Relaxed surfaces of MgZn3O4 (Pmn21)

Miller indices refer to the conventional cell with roughly a = 6.5 Å, b = 5.6 Å, c = 5.2 Å. A slab's termination, or an adsorbate's site, needn't be the most stable one. Unless it was free, the lattice is the bulk crystal's, which may come from another functional.

A (010) slab with CO added as an adsorbate (CMg8O33Zn24), relaxed in r2SCAN with the first 32 atoms held:
66
Lattice="5.1861 6.4864 0 -5.1861 6.4864 0 0 0 23.6899" pbc="T T F"
O -1.975 4.853 5.95
O 3.211 4.853 5.95
O -1.975 8.12 5.95
O 3.211 8.12 5.95
Zn -0.161 1.617 6.239
Zn -0.161 4.87 6.239
Zn -0.161 8.103 6.239
Zn -0.161 11.356 6.239
Zn -2.568 6.486 6.723
Zn 2.618 6.486 6.723
Mg 2.591 3.243 6.774
Mg 2.591 9.73 6.774
O 0.639 3.243 6.872
O -4.548 6.486 6.889
O 0.638 6.486 6.889
O 0.639 9.73 6.872
O -1.965 3.243 8.69
O -1.942 6.486 8.704
O 3.245 6.486 8.704
O -1.965 9.73 8.69
Zn 0.003 3.243 8.81
Mg -5.163 6.486 8.789
Mg 0.023 6.486 8.789
Zn 0.003 9.73 8.81
Zn -2.558 4.87 9.619
Zn 2.628 4.87 9.619
Zn -2.558 8.102 9.619
Zn 2.628 8.102 9.619
O 0.642 1.618 9.679
O 0.642 4.868 9.679
O 0.642 8.104 9.679
O 0.642 11.355 9.679
O 3.228 4.845 11.517
O -1.957 4.869 11.519
O -1.955 8.109 11.501
O 3.233 8.113 11.513
Zn 0.028 1.623 11.556
Zn 0.028 4.85 11.566
Zn 0.025 8.113 11.565
Zn 0.028 11.359 11.568
Mg -2.593 3.247 12.395
Zn -2.569 6.506 12.422
Zn 2.584 6.48 12.374
Mg -2.549 9.704 12.439
O 0.658 3.224 12.501
O -4.552 6.505 12.514
O 0.621 6.48 12.478
O 0.637 9.736 12.466
O -1.982 3.279 14.283
O -1.911 6.548 14.331
O 3.198 6.46 14.298
O -1.911 9.695 14.317
Zn -0.019 3.314 14.389
Mg 5.141 6.449 14.379
Mg 0.057 6.495 14.404
Zn 0.084 9.742 14.456
Zn 2.466 4.81 14.98
Zn -2.714 4.925 14.97
Zn 2.514 8.12 15.03
O 0.641 4.865 15.222
O 0.667 8.105 15.233
O 0.649 11.391 15.223
O 0.153 1.624 15.418
Zn -2.421 8.132 15.358
C 1.113 1.674 16.44
O 0.784 1.724 17.583

A (010) slab with CO added as an adsorbate (CMg8O33Zn24), relaxed in r2SCAN with the first 32 atoms held:
66
Lattice="5.1861 6.4864 0 -5.1861 6.4864 0 0 0 23.6899" pbc="T T F"
O -1.975 4.853 5.95
O 3.211 4.853 5.95
O -1.975 8.12 5.95
O 3.211 8.12 5.95
Zn -0.161 1.617 6.239
Zn -0.161 4.87 6.239
Zn -0.161 8.103 6.239
Zn -0.161 11.356 6.239
Zn -2.568 6.486 6.723
Zn 2.618 6.486 6.723
Mg 2.591 3.243 6.774
Mg 2.591 9.73 6.774
O 0.639 3.243 6.872
O -4.548 6.486 6.889
O 0.638 6.486 6.889
O 0.639 9.73 6.872
O -1.965 3.243 8.69
O -1.942 6.486 8.704
O 3.245 6.486 8.704
O -1.965 9.73 8.69
Zn 0.003 3.243 8.81
Mg -5.163 6.486 8.789
Mg 0.023 6.486 8.789
Zn 0.003 9.73 8.81
Zn -2.558 4.87 9.619
Zn 2.628 4.87 9.619
Zn -2.558 8.102 9.619
Zn 2.628 8.102 9.619
O 0.642 1.618 9.679
O 0.642 4.868 9.679
O 0.642 8.104 9.679
O 0.642 11.355 9.679
O 3.229 4.843 11.519
O -1.955 4.875 11.515
O -1.95 8.112 11.508
O 3.236 8.11 11.508
Zn 0.035 1.625 11.569
Zn 0.03 4.867 11.567
Zn 0.032 8.115 11.565
Zn 0.03 11.341 11.57
Mg -2.549 3.246 12.399
Zn -2.603 6.504 12.402
Zn 2.615 6.482 12.378
Mg -2.591 9.708 12.421
O 0.63 3.248 12.484
O -4.573 6.482 12.499
O 0.644 6.493 12.494
O 0.669 9.725 12.484
O -1.95 3.232 14.312
O -1.965 6.498 14.313
O 3.242 6.516 14.331
O -1.964 9.741 14.299
Mg -5.158 6.514 14.427
Mg -0.015 6.48 14.381
Zn 0.01 9.755 14.423
Zn 0.051 3.227 14.475
Zn -2.749 4.866 14.925
Zn 2.431 4.876 14.92
Zn 2.394 8.122 14.948
O 0.694 1.619 15.243
O 0.616 4.89 15.238
Zn -2.63 8.127 15.224
O 0.622 11.363 15.244
O 0.568 8.102 15.255
C -1.424 8.145 16.965
O -0.921 8.162 17.97
